Relaxed structures from a DFT study of CH3NH2 adsorbed on Mo(110)

They can include metastable forms and reference structures, such as a clean host or a free molecule. Learned potentials proposed many of the starting structures, and made any amorphous part.

A slab (CH5Mo64N), relaxed in rev-vdW-DF2 with the first 32 atoms held:
71
Lattice="10.9074 0 0 -3.6358 10.2836 0 0 0 25" pbc="T T F"
Mo 0 0 6
Mo 2.727 0 6
Mo 5.454 0 6
Mo 8.181 0 6
Mo -0.909 2.571 6
Mo 1.818 2.571 6
Mo 4.545 2.571 6
Mo 7.272 2.571 6
Mo -1.818 5.142 6
Mo 0.909 5.142 6
Mo 3.636 5.142 6
Mo 6.363 5.142 6
Mo -2.727 7.713 6
Mo 0 7.713 6
Mo 2.727 7.713 6
Mo 5.454 7.713 6
Mo 0.909 1.285 8.226
Mo 3.636 1.285 8.226
Mo 6.363 1.285 8.226
Mo 9.089 1.285 8.226
Mo 0 3.856 8.226
Mo 2.727 3.856 8.226
Mo 5.454 3.856 8.226
Mo 8.181 3.856 8.226
Mo -0.909 6.427 8.226
Mo 1.818 6.427 8.226
Mo 4.545 6.427 8.226
Mo 7.272 6.427 8.226
Mo -1.818 8.998 8.226
Mo 0.909 8.998 8.226
Mo 3.636 8.998 8.226
Mo 6.363 8.998 8.226
Mo -0.001 0.001 10.461
Mo 2.727 0.002 10.464
Mo 8.18 0.001 10.46
Mo 1.814 2.569 10.46
Mo 4.543 2.569 10.455
Mo 7.256 2.582 10.468
Mo 9.997 2.571 10.46
Mo -1.815 5.142 10.463
Mo 0.911 5.142 10.46
Mo 3.652 5.13 10.469
Mo 6.364 5.143 10.455
Mo 0.001 7.712 10.463
Mo 2.727 7.71 10.46
Mo 5.455 7.717 10.46
Mo 8.179 7.712 10.464
Mo 1.818 10.281 10.463
Mo 0.904 1.288 12.603
Mo 3.624 1.273 12.596
Mo 6.347 1.279 12.582
Mo 9.095 1.281 12.597
Mo 2.717 3.845 12.576
Mo 0.001 3.855 12.602
Mo 8.181 3.872 12.582
Mo -0.902 6.424 12.601
Mo 1.816 6.428 12.606
Mo 4.552 6.441 12.575
Mo 7.279 6.443 12.596
Mo -1.819 8.999 12.602
Mo 0.914 8.992 12.601
Mo 3.638 8.998 12.602
Mo 6.359 9.002 12.603
Mo 5.468 3.845 12.738
N 5.407 3.88 15.033
H 4.506 3.449 15.272
H 5.325 4.875 15.271
H 6.552 2.192 15.591
H 7.446 3.73 15.57
C 6.488 3.261 15.838
H 6.308 3.382 16.918

A slab (CH5Mo64N), relaxed in rev-vdW-DF2 with the first 32 atoms held:
71
Lattice="10.9074 0 0 -3.6358 10.2836 0 0 0 25" pbc="T T F"
Mo 0 0 6
Mo 2.727 0 6
Mo 5.454 0 6
Mo 8.181 0 6
Mo -0.909 2.571 6
Mo 1.818 2.571 6
Mo 4.545 2.571 6
Mo 7.272 2.571 6
Mo -1.818 5.142 6
Mo 0.909 5.142 6
Mo 3.636 5.142 6
Mo 6.363 5.142 6
Mo -2.727 7.713 6
Mo 0 7.713 6
Mo 2.727 7.713 6
Mo 5.454 7.713 6
Mo 0.909 1.285 8.226
Mo 3.636 1.285 8.226
Mo 6.363 1.285 8.226
Mo 9.089 1.285 8.226
Mo 0 3.856 8.226
Mo 2.727 3.856 8.226
Mo 5.454 3.856 8.226
Mo 8.181 3.856 8.226
Mo -0.909 6.427 8.226
Mo 1.818 6.427 8.226
Mo 4.545 6.427 8.226
Mo 7.272 6.427 8.226
Mo -1.818 8.998 8.226
Mo 0.909 8.998 8.226
Mo 3.636 8.998 8.226
Mo 6.363 8.998 8.226
Mo 2.711 0.011 10.468
Mo 5.452 0 10.46
Mo -0.893 2.56 10.469
Mo 1.819 2.573 10.455
Mo 4.547 2.571 10.463
Mo 7.274 2.571 10.46
Mo -1.818 5.139 10.46
Mo 0.91 5.146 10.46
Mo 3.634 5.141 10.464
Mo 6.364 5.141 10.463
Mo -2.726 7.71 10.463
Mo 0 7.714 10.46
Mo 2.726 7.713 10.461
Mo 5.454 7.715 10.464
Mo 4.541 10.281 10.46
Mo 7.271 10.282 10.455
Mo 3.637 1.302 12.582
Mo 6.363 1.284 12.602
Mo 9.079 1.274 12.575
Mo 0.007 3.87 12.575
Mo 2.734 3.872 12.596
Mo 5.461 3.853 12.601
Mo 8.179 3.857 12.606
Mo -0.907 6.427 12.602
Mo 1.814 6.431 12.603
Mo 4.544 6.428 12.602
Mo 7.277 6.422 12.601
Mo -1.833 8.992 12.582
Mo 0.914 8.995 12.597
Mo 3.631 9 12.603
Mo 6.351 8.986 12.596
Mo 0.925 1.274 12.738
N 0.864 1.319 15.033
H -0.069 0.963 15.273
H 0.863 2.318 15.27
H 2.882 1.009 15.579
H -1.763 9.829 15.585
C 1.89 0.614 15.839
H 1.713 0.741 16.919

A slab (CH5Mo64N), relaxed in rev-vdW-DF2 with the first 32 atoms held:
71
Lattice="10.9074 0 0 -3.6358 10.2836 0 0 0 25" pbc="T T F"
Mo 0 0 6
Mo 2.727 0 6
Mo 5.454 0 6
Mo 8.181 0 6
Mo -0.909 2.571 6
Mo 1.818 2.571 6
Mo 4.545 2.571 6
Mo 7.272 2.571 6
Mo -1.818 5.142 6
Mo 0.909 5.142 6
Mo 3.636 5.142 6
Mo 6.363 5.142 6
Mo -2.727 7.713 6
Mo 0 7.713 6
Mo 2.727 7.713 6
Mo 5.454 7.713 6
Mo 0.909 1.285 8.226
Mo 3.636 1.285 8.226
Mo 6.363 1.285 8.226
Mo 9.089 1.285 8.226
Mo 0 3.856 8.226
Mo 2.727 3.856 8.226
Mo 5.454 3.856 8.226
Mo 8.181 3.856 8.226
Mo -0.909 6.427 8.226
Mo 1.818 6.427 8.226
Mo 4.545 6.427 8.226
Mo 7.272 6.427 8.226
Mo -1.818 8.998 8.226
Mo 0.909 8.998 8.226
Mo 3.636 8.998 8.226
Mo 6.363 8.998 8.226
Mo 0.001 0.002 10.464
Mo 5.453 0.002 10.46
Mo 8.179 0.001 10.461
Mo 1.817 2.569 10.454
Mo 4.528 2.582 10.471
Mo 7.27 2.571 10.46
Mo 9.995 2.57 10.46
Mo -1.815 5.143 10.46
Mo 0.925 5.131 10.47
Mo 3.637 5.143 10.457
Mo 6.366 5.143 10.461
Mo -2.725 7.713 10.463
Mo 0.001 7.711 10.46
Mo 2.727 7.717 10.46
Mo 5.453 7.712 10.463
Mo -0.909 10.279 10.46
Mo 0.895 1.271 12.59
Mo 3.629 1.278 12.581
Mo 6.368 1.284 12.603
Mo 9.081 1.288 12.602
Mo -0.006 3.843 12.579
Mo 5.463 3.871 12.579
Mo 8.182 3.856 12.603
Mo -0.909 6.427 12.605
Mo 1.827 6.441 12.578
Mo 4.556 6.441 12.595
Mo 7.278 6.424 12.602
Mo -1.813 8.991 12.6
Mo 0.909 8.999 12.602
Mo 3.632 9.002 12.601
Mo 6.362 8.998 12.603
Mo 2.725 3.852 12.738
N 2.74 3.911 15.033
H 1.928 4.493 15.271
H 3.567 4.474 15.262
H 1.815 2.104 15.615
H 3.595 2.054 15.566
C 2.728 2.669 15.844
H 2.768 2.89 16.922
